Relaxed crystal structures

MgAu2I4 (P2/m), relaxed in r2SCAN:
{"group": "P2/m", "cell": {"a": 7.543, "b": 4.319, "c": 8.176, "beta": 90.52}, "sites": [["Mg", "1a", 0, 0, 0], ["Au", "1c", 0, 0, 0.5], ["Au", "1e", 0.5, 0.5, 0], ["I", "2m", 0.2372, 0, 0.7287], ["I", "2n", 0.2138, 0.5, 0.1716]]}

Mg2AuI5 (C2/m), relaxed in r2SCAN:
{"group": "C2/m", "cell": {"a": 25.682, "b": 4.239, "c": 11.359, "beta": 103.83}, "sites": [["Au", "2a", 0, 0, 0], ["Au", "2d", 0, 0.5, 0.5], ["Mg", "4i", 0.3893, 0, 0.7048], ["Mg", "4i", 0.7955, 0, 0.9026], ["I", "4i", 0.9754, 0, 0.7657], ["I", "4i", 0.3781, 0, 0.9578], ["I", "4i", 0.7862, 0, 0.1535], ["I", "4i", 0.8074, 0, 0.6542], ["I", "4i", 0.3972, 0, 0.4596]]}

MgAu2SnO4 (C2/c), relaxed in r2SCAN:
{"group": "C2/c", "cell": {"a": 12.858, "b": 6.334, "c": 5.476, "beta": 106.32}, "sites": [["Mg", "4e", 0, 0.1191, 0.25], ["Sn", "4e", 0, 0.6324, 0.25], ["Au", "8f", 0.248, 0.125, 0.7491], ["O", "8f", 0.0819, 0.129, 0.6371], ["O", "8f", 0.0831, 0.619, 0.6384]]}

NaMgAuSnO4 (P21/c), relaxed in r2SCAN:
{"group": "P2_1/c", "cell": {"a": 11.569, "b": 6.282, "c": 5.432, "beta": 89.75}, "sites": [["Au", "4e", -0.002, 0.875, 0.7487], ["Na", "4e", 0.5033, 0.874, 0.7439], ["Mg", "4e", 0.2653, 0.3685, 0.0853], ["Sn", "4e", 0.268, 0.8833, 0.0812], ["O", "4e", 0.1795, 0.3784, 0.7527], ["O", "4e", 0.1786, 0.8699, 0.7481], ["O", "4e", 0.364, 0.3815, 0.42], ["O", "4e", 0.363, 0.8664, 0.4119]]}

Na3Mg4Au3Sb2O12 (C2/m), relaxed in r2SCAN:
{"group": "C2/m", "cell": {"a": 5.366, "b": 9.286, "c": 11.522, "beta": 90}, "sites": [["Au", "2a", 0, 0, 0], ["Au", "4g", 0, 0.3373, 0], ["Na", "2c", 0, 0, 0.5], ["Na", "4h", 0, 0.3267, 0.5], ["Sb", "4i", 0.3334, 0, 0.2699], ["Mg", "8j", 0.3327, 0.3336, 0.2644], ["O", "4i", 0.0142, 0, 0.18], ["O", "8j", 0.4923, 0.1604, 0.18], ["O", "4i", 0.6491, 0, 0.3622], ["O", "8j", 0.175, 0.1581, 0.3627]]}

Rb3Mg4Au3Sb2O12 (C2/m), relaxed in r2SCAN:
{"group": "C2/m", "cell": {"a": 5.485, "b": 9.504, "c": 12.491, "beta": 90.07}, "sites": [["Au", "2a", 0, 0, 0], ["Au", "4g", 0, 0.3391, 0], ["Rb", "2c", 0, 0, 0.5], ["Rb", "4h", 0, 0.3285, 0.5], ["Sb", "4i", 0.3331, 0, 0.2468], ["Mg", "8j", 0.3331, 0.3333, 0.2409], ["O", "4i", 0.0156, 0, 0.1652], ["O", "8j", 0.4915, 0.1589, 0.1654], ["O", "4i", 0.6461, 0, 0.3313], ["O", "8j", 0.1762, 0.1568, 0.3303]]}

Na5Mg4Au5Sc2Sn4O20 (P-1), relaxed in r2SCAN:
{"group": "P-1", "cell": {"a": 5.452, "b": 8.35, "c": 11.548, "alpha": 90.09, "beta": 90.17, "gamma": 70.93}, "sites": [["Au", "1a", 0, 0, 0], ["Au", "2i", 0.8052, 0.3992, 0.0032], ["Au", "2i", 0.6018, 0.7966, 0.0011], ["Na", "1b", 0, 0, 0.5], ["Na", "2i", 0.7889, 0.3997, 0.4971], ["Na", "2i", 0.5901, 0.8001, 0.501], ["Sc", "2i", 0.3326, 0.0004, 0.263], ["Sn", "2i", 0.1367, 0.3982, 0.269], ["Sn", "2i", 0.9318, 0.8016, 0.2692], ["Mg", "2i", 0.7317, 0.2048, 0.2651], ["Mg", "2i", 0.5345, 0.5952, 0.2647], ["O", "2i", -0.0084, -0.0019, 0.1784], ["O", "2i", 0.8078, 0.4003, 0.1812], ["O", "2i", 0.6062, 0.7951, 0.1796], ["O", "2i", 0.3999, 0.204, 0.1773], ["O", "2i", 0.1947, 0.6017, 0.1777], ["O", "2i", 0.6685, -0.0072, 0.3636], ["O", "2i", 0.4574, 0.4009, 0.3626], ["O", "2i", 0.2576, 0.803, 0.3623], ["O", "2i", 0.073, 0.2023, 0.3634], ["O", "2i", 0.875, 0.6007, 0.3643]]}

MgAu2Cl4 (P2/m), relaxed in r2SCANh:
{"group": "P2/m", "cell": {"a": 6.978, "b": 3.708, "c": 7.657, "beta": 90.72}, "sites": [["Mg", "1a", 0, 0, 0], ["Au", "1c", 0, 0, 0.5], ["Au", "1e", 0.5, 0.5, 0], ["Cl", "2m", 0.1984, 0, 0.7402], ["Cl", "2n", 0.2077, 0.5, 0.137]]}

MgAu2P2S6 (C2/m), relaxed in r2SCANh:
{"group": "C2/m", "cell": {"a": 7.492, "b": 11.816, "c": 6.217, "beta": 107.92}, "sites": [["Mg", "2c", 0, 0, 0.5], ["Au", "4h", 0, 0.3689, 0.5], ["P", "4i", 0.1548, 0, 0.0846], ["S", "8j", 0.1844, 0.1413, 0.2896], ["S", "4i", 0.7222, 0, 0.1541]]}

MgAu2P2S6 (C2), relaxed in r2SCANh:
{"group": "C2", "cell": {"a": 6.239, "b": 10.758, "c": 7.572, "beta": 86.47}, "sites": [["Mg", "2a", 0, 0.33, 0], ["Au", "4c", 0.2591, 0.9185, 0.4929], ["P", "4c", -0.0139, 0.0116, 0.1462], ["S", "4c", 0.8395, 0.1686, 0.2197], ["S", "4c", 0.3041, -0.0007, 0.2088], ["S", "4c", 0.8187, 0.8522, 0.2173]]}

MgCdAuI5 (C2/m), relaxed in r2SCANh:
{"group": "C2/m", "cell": {"a": 25.855, "b": 4.287, "c": 11.415, "beta": 104.5}, "sites": [["Au", "2a", 0, 0, 0], ["Au", "2d", 0, 0.5, 0.5], ["Mg", "4i", 0.3901, 0, 0.704], ["Cd", "4i", 0.7958, 0, 0.9011], ["I", "4i", 0.9753, 0, 0.7664], ["I", "4i", 0.3809, 0, 0.9565], ["I", "4i", 0.788, 0, 0.1576], ["I", "4i", 0.8091, 0, 0.6496], ["I", "4i", 0.3979, 0, 0.4606]]}

CaMgAuI5 (C2/m), relaxed in r2SCANh:
{"group": "C2/m", "cell": {"a": 27.575, "b": 4.38, "c": 10.925, "beta": 104.52}, "sites": [["Au", "2a", 0, 0, 0], ["Au", "2d", 0, 0.5, 0.5], ["Mg", "4i", 0.3919, 0, 0.6901], ["Ca", "4i", 0.7988, 0, 0.897], ["I", "4i", 0.9713, 0, 0.7573], ["I", "4i", 0.3828, 0, 0.955], ["I", "4i", 0.7843, 0, 0.1734], ["I", "4i", 0.8171, 0, 0.6266], ["I", "4i", 0.4038, 0, 0.4399]]}

Mg2HgCd2Au2I12 (P21/m), relaxed in r2SCAN:
{"group": "P2_1/m", "cell": {"a": 15.865, "b": 8.614, "c": 11.6, "beta": 113.08}, "sites": [["Cd", "2a", 0, 0, 0], ["Cd", "2e", 0.1556, 0.75, 0.8341], ["Hg", "2e", 0.1553, 0.25, 0.8336], ["Mg", "4f", 0.3163, -0.001, 0.6708], ["Au", "2e", 0.5019, 0.25, 0.0006], ["Au", "2d", 0.5, 0, 0.5], ["I", "2e", 0.4623, 0.25, 0.7613], ["I", "2e", 0.4627, 0.75, 0.761], ["I", "4f", 0.3034, 0.9968, 0.9175], ["I", "2e", 0.145, 0.25, 0.0856], ["I", "2e", 0.1448, 0.75, 0.0855], ["I", "4f", 0.0097, 0.9964, 0.7471], ["I", "2e", 0.1774, 0.25, 0.5891], ["I", "2e", 0.1765, 0.75, 0.5894], ["I", "4f", 0.3251, 0, 0.4307]]}

Na7Mg8Au7HfSn3Sb2O28 (P1), relaxed in r2SCAN:
{"group": "P1", "cell": {"a": 5.408, "b": 11.274, "c": 11.542, "alpha": 89.98, "beta": 89.91, "gamma": 76.2}, "sites": [["Au", "1a", 0, 0, 0], ["Au", "1a", 0.4354, 0.1431, 0.0005], ["Au", "1a", 0.8591, 0.2822, 0.0023], ["Au", "1a", 0.2895, 0.4287, 0.0026], ["Au", "1a", 0.7115, 0.5743, -0.0015], ["Au", "1a", 0.1402, 0.717, -0.0024], ["Au", "1a", 0.5637, 0.8579, -0.0004], ["Na", "1a", -0.0001, 0.0007, 0.5], ["Na", "1a", 0.421, 0.1397, 0.5013], ["Na", "1a", 0.8659, 0.2856, 0.4987], ["Na", "1a", 0.2938, 0.4264, 0.4979], ["Na", "1a", 0.7076, 0.5729, 0.5026], ["Na", "1a", 0.1362, 0.7153, 0.5024], ["Na", "1a", 0.5786, 0.862, 0.4989], ["Mg", "1a", 0.3328, 0.0011, 0.2642], ["Sb", "1a", 0.762, 0.143, 0.2703], ["Mg", "1a", 0.192, 0.2846, 0.2654], ["Mg", "1a", 0.6233, 0.4241, 0.2657], ["Sn", "1a", 0.0481, 0.5664, 0.2687], ["Sn", "1a", 0.4713, 0.7205, 0.2679], ["Mg", "1a", 0.9041, 0.8624, 0.2642], ["Mg", "1a", 0.6671, 0.0005, 0.7357], ["Mg", "1a", 0.0959, 0.1391, 0.7357], ["Sn", "1a", 0.53, 0.2792, 0.7319], ["Hf", "1a", 0.9518, 0.4381, 0.7368], ["Mg", "1a", 0.3787, 0.5774, 0.7346], ["Mg", "1a", 0.8064, 0.7189, 0.7345], ["Sb", "1a", 0.2378, 0.8584, 0.7297], ["O", "1a", -0.0099, 0.0082, 0.1794], ["O", "1a", 0.4448, 0.1432, 0.1806], ["O", "1a", 0.8562, 0.279, 0.181], ["O", "1a", 0.2859, 0.4292, 0.1805], ["O", "1a", 0.7097, 0.5739, 0.1791], ["O", "1a", 0.1404, 0.7117, 0.1784], ["O", "1a", 0.5728, 0.857, 0.1784], ["O", "1a", 0.6712, 0.0084, 0.3626], ["O", "1a", 0.0771, 0.1428, 0.3618], ["O", "1a", 0.5373, 0.2771, 0.3633], ["O", "1a", 0.9542, 0.4319, 0.3646], ["O", "1a", 0.3752, 0.576, 0.3638], ["O", "1a", 0.8071, 0.7111, 0.3634], ["O", "1a", 0.2428, 0.8551, 0.3628], ["O", "1a", 0.3289, -0.0079, 0.6371], ["O", "1a", 0.7586, 0.145, 0.6366], ["O", "1a", 0.1951, 0.2895, 0.6376], ["O", "1a", 0.6289, 0.4251, 0.6379], ["O", "1a", 0.0444, 0.5681, 0.6368], ["O", "1a", 0.4636, 0.724, 0.6368], ["O", "1a", 0.9228, 0.8582, 0.6379], ["O", "1a", 0.0098, -0.0077, 0.8206], ["O", "1a", 0.4268, 0.1432, 0.8218], ["O", "1a", 0.8581, 0.2853, 0.8228], ["O", "1a", 0.2986, 0.4269, 0.8222], ["O", "1a", 0.7115, 0.5759, 0.8209], ["O", "1a", 0.1432, 0.722, 0.8185], ["O", "1a", 0.5544, 0.8587, 0.8196]]}

Na7Mg8Au7HfSn3Sb2O28 (P1), relaxed in r2SCAN:
{"group": "P1", "cell": {"a": 5.408, "b": 11.275, "c": 13.127, "alpha": 62.44, "beta": 89.96, "gamma": 76.18}, "sites": [["Au", "1a", 0, 0, 0], ["Au", "1a", 0.4355, 0.1429, 0.0004], ["Au", "1a", 0.8596, 0.2809, 0.002], ["Au", "1a", 0.2902, 0.4275, 0.0023], ["Au", "1a", 0.7109, 0.5752, -0.0016], ["Au", "1a", 0.1396, 0.7184, -0.0023], ["Au", "1a", 0.5635, 0.8581, -0.0003], ["Na", "1a", -0.0001, 0.0006, 0.5], ["Na", "1a", 0.4395, 0.1405, 0.4994], ["Na", "1a", 0.8512, 0.285, 0.5028], ["Na", "1a", 0.2818, 0.4261, 0.5037], ["Na", "1a", 0.7205, 0.5742, 0.4977], ["Na", "1a", 0.1507, 0.7147, 0.4977], ["Na", "1a", 0.5591, 0.861, 0.4996], ["Mg", "1a", 0.4086, 0.8504, 0.264], ["Sb", "1a", 0.8392, 0.9887, 0.2702], ["Mg", "1a", 0.2669, 0.1337, 0.2652], ["Mg", "1a", 0.6993, 0.2725, 0.2654], ["Sn", "1a", 0.125, 0.4128, 0.2687], ["Sn", "1a", 0.5479, 0.5672, 0.2679], ["Mg", "1a", 0.9794, 0.7113, 0.2642], ["Mg", "1a", 0.5912, 0.151, 0.7359], ["Sb", "1a", 0.1606, 0.0126, 0.7298], ["Mg", "1a", 0.7311, 0.8702, 0.7344], ["Mg", "1a", 0.3026, 0.7291, 0.7345], ["Hf", "1a", 0.876, 0.5893, 0.736], ["Sn", "1a", 0.4534, 0.4327, 0.732], ["Mg", "1a", 0.0206, 0.2902, 0.7357], ["O", "1a", 0.0417, 0.9055, 0.1796], ["O", "1a", 0.4961, 0.0402, 0.1805], ["O", "1a", 0.9076, 0.1755, 0.1808], ["O", "1a", 0.3377, 0.3264, 0.1801], ["O", "1a", 0.7608, 0.4718, 0.1789], ["O", "1a", 0.1914, 0.6098, 0.1785], ["O", "1a", 0.6233, 0.755, 0.1786], ["O", "1a", 0.7747, 0.8016, 0.3628], ["O", "1a", 0.1802, 0.9363, 0.362], ["O", "1a", 0.6406, 0.0701, 0.363], ["O", "1a", 0.0586, 0.2237, 0.3638], ["O", "1a", 0.4789, 0.3682, 0.3636], ["O", "1a", 0.9114, 0.5035, 0.3632], ["O", "1a", 0.3467, 0.6473, 0.3633], ["O", "1a", 0.2257, 0.199, 0.637], ["O", "1a", 0.8195, 0.0646, 0.638], ["O", "1a", 0.3599, 0.9308, 0.637], ["O", "1a", 0.9401, 0.7758, 0.6371], ["O", "1a", 0.5255, 0.6323, 0.6375], ["O", "1a", 0.0912, 0.4968, 0.6374], ["O", "1a", 0.6549, 0.3533, 0.6361], ["O", "1a", 0.9583, 0.095, 0.8205], ["O", "1a", 0.503, 0.9615, 0.8197], ["O", "1a", 0.0915, 0.8256, 0.8187], ["O", "1a", 0.66, 0.6781, 0.8209], ["O", "1a", 0.2475, 0.5288, 0.8219], ["O", "1a", 0.8075, 0.3867, 0.8225], ["O", "1a", 0.3763, 0.2453, 0.8215]]}
